Relaxed crystal structures

Pb2LuTaO6 (C2/c), relaxed in r2SCAN:
{"group": "C2/c", "cell": {"a": 10.127, "b": 5.833, "c": 10.116, "beta": 108.61}, "sites": [["Pb", "8f", 0.1317, 0.2157, 0.6276], ["Lu", "4e", 0, 0.2512, 0.25], ["Ta", "4c", 0.25, 0.25, 0], ["O", "8f", 0.098, 0.2084, 0.0848], ["O", "8f", 0.1489, 0.0322, 0.8502], ["O", "8f", 0.1543, 0.4871, 0.3803]]}

Pb2LuSbO6 (R3), relaxed in r2SCAN:
{"group": "R3", "cell": {"a": 5.846, "c": 14.403}, "sites": [["Pb", "3a", 0, 0, 0.279], ["Pb", "3a", 0, 0, 0.7788], ["Lu", "3a", 0, 0, 0.0111], ["Sb", "3a", 0, 0, 0.5067], ["O", "9b", 0.2319, 0.363, 0.0861], ["O", "9b", 0.7851, 0.6621, 0.9118]]}

Pb2ScPaO6 (R3), relaxed in r2SCAN:
{"group": "R3", "cell": {"a": 5.974, "c": 14.673}, "sites": [["Pb", "3a", 0, 0, 0.281], ["Pb", "3a", 0, 0, 0.7847], ["Sc", "3a", 0, 0, 0.0097], ["Pa", "3a", 0, 0, 0.5084], ["O", "9b", 0.2337, 0.3464, 0.0793], ["O", "9b", 0.781, 0.6903, 0.9141]]}

CaPb2TeO6 (R-3), relaxed in r2SCAN:
{"group": "R-3", "cell": {"a": 5.991, "c": 13.867}, "sites": [["Ca", "3a", 0, 0, 0], ["Pb", "6c", 0, 0, 0.2638], ["Te", "3b", 0, 0, 0.5], ["O", "18f", 0.045, 0.4542, 0.2499]]}

SrPb2TeO6 (R-3), relaxed in r2SCAN:
{"group": "R-3", "cell": {"a": 6.229, "c": 13.807}, "sites": [["Sr", "3a", 0, 0, 0], ["Pb", "6c", 0, 0, 0.2696], ["Te", "3b", 0, 0, 0.5], ["O", "18f", 0.0528, 0.2695, 0.5851]]}
